Relaxed structures: Si0.65625Ge0.3125Sn0.03125/Si0.9375Sn0.0625 on Ge(001)

Each layer is strained to the substrate's lattice, and an alloy is one quasirandom cell.

Bulk Si0.65625Ge0.3125Sn0.03125, strained in its (001) plane (10 Ge, 21 Si and 1 Sn atoms), relaxed in r2SCAN+rVV10:
32
Lattice="7.9903 0 0 0 7.9903 0 0 0 10.8713" pbc="T T T"
Ge -0.001 3.994 0.62
Ge 0.005 0.003 0.67
Si 3.992 0.091 0.808
Ge 3.996 3.907 0.756
Si 1.997 0.017 2.077
Si 5.994 0.017 2.079
Ge 1.966 3.98 2.103
Ge 6.025 3.98 2.105
Si 1.958 1.96 3.432
Si 6.03 1.964 3.438
Si 1.975 6.031 3.409
Si 6.014 6.027 3.415
Si 0.003 1.956 4.746
Si 0.003 6.035 4.742
Ge 3.99 1.986 4.778
Ge 3.99 6.005 4.776
Si 0.001 0.016 6.092
Ge 0.027 3.98 6.055
Si 3.97 3.996 6.137
Si 3.995 0 6.167
Si 1.969 0.012 7.441
Si 6.023 0.013 7.441
Si 1.994 3.982 7.463
Ge 5.995 3.981 7.465
Si 1.887 6.001 8.725
Si 6.104 6.027 8.747
Si 1.973 1.985 8.801
Si 6.018 1.96 8.822
Si 0.004 1.986 10.143
Si 0.004 6.005 10.137
Ge 3.992 1.955 10.177
Sn 3.991 6.032 10.175

A superlattice of the two layers (17 Ge, 76 Si and 3 Sn atoms), relaxed in r2SCAN:
96
Lattice="7.9903 0 0 0 7.9903 0 0 0 32.4514" pbc="T T T"
Ge 3.998 4.002 0.646
Ge 7.989 4.01 0.655
Si 4.003 7.984 0.689
Ge 7.982 7.976 0.71
Si 2.03 7.981 2.041
Ge 1.999 4.005 2.076
Ge 5.992 4.005 2.081
Si 5.96 7.981 2.062
Si 1.992 1.958 3.382
Si 5.997 1.965 3.396
Si 1.988 6.033 3.409
Si 6.001 6.026 3.423
Si 0.005 1.954 4.685
Si 0.005 6.035 4.731
Ge 3.989 1.985 4.776
Ge 3.989 6.005 4.791
Ge 0.029 3.969 6.034
Si 0.002 0.025 6.069
Si 3.969 3.992 6.142
Si 3.995 0.003 6.172
Si 1.964 0.016 7.436
Si 6.028 0.017 7.438
Si 1.991 3.976 7.461
Ge 5.999 3.975 7.464
Si 1.884 6.002 8.723
Si 6.107 6.03 8.748
Si 1.971 1.984 8.806
Si 6.02 1.958 8.83
Si 0.007 6.006 10.142
Si 0.006 1.985 10.15
Ge 3.99 1.951 10.191
Sn 3.989 6.036 10.187
Ge 0.001 3.993 11.499
Ge 0.01 0.004 11.551
Ge 3.995 3.906 11.646
Si 3.988 0.093 11.709
Si 1.986 0.022 12.986
Si 6.006 0.021 12.965
Ge 1.959 3.977 12.997
Ge 6.032 3.977 12.993
Si 6.048 1.962 14.338
Si 1.966 6.025 14.311
Si 6.025 6.03 14.296
Si 1.943 1.968 14.352
Ge 4.002 6.006 15.644
Ge 4.002 1.985 15.66
Si 7.984 1.98 15.708
Si 7.984 6.012 15.66
Si 4.007 4.002 17.003
Si 7.977 4.007 16.985
Si 3.997 7.983 17.042
Si 7.987 7.98 17.031
Si 1.998 4.004 18.283
Si 5.991 4.004 18.34
Si 1.999 7.981 18.35
Si 5.99 7.982 18.36
Si 2.005 2.03 19.616
Si 1.998 5.959 19.645
Si 5.984 2.001 19.664
Si 5.99 5.989 19.692
Si 0.022 2.019 20.933
Si 3.97 2.019 20.985
Si 0.021 5.969 20.989
Si 3.97 5.969 20.998
Si 0.114 0.028 22.216
Si 3.873 0.001 22.266
Si 0.004 3.961 22.321
Si 3.99 3.991 22.367
Si 1.968 0.024 23.667
Sn 6.012 0.022 23.681
Si 1.973 3.975 23.675
Si 6.017 3.965 23.681
Si 1.879 5.991 24.947
Si 1.99 2.007 25.054
Si 6.121 5.864 25.054
Si 5.994 2.118 25.161
Si 0.02 2.025 26.435
Si 3.972 2.03 26.439
Si 0.03 5.965 26.427
Sn 3.974 5.972 26.426
Si 0.003 0.005 27.736
Si 3.996 0.123 27.832
Si 0.035 3.99 27.8
Si 3.967 3.881 27.893
Si 1.98 0.026 29.108
Si 6.013 0.026 29.102
Si 6.01 3.973 29.131
Si 1.984 3.972 29.186
Si 2.002 6.016 30.439
Si 5.99 6.006 30.418
Si 1.974 1.976 30.491
Si 6.019 1.986 30.468
Si 7.986 6.01 31.742
Si 4.002 1.959 31.776
Si 7.986 1.982 31.802
Si 4.001 6.031 31.76
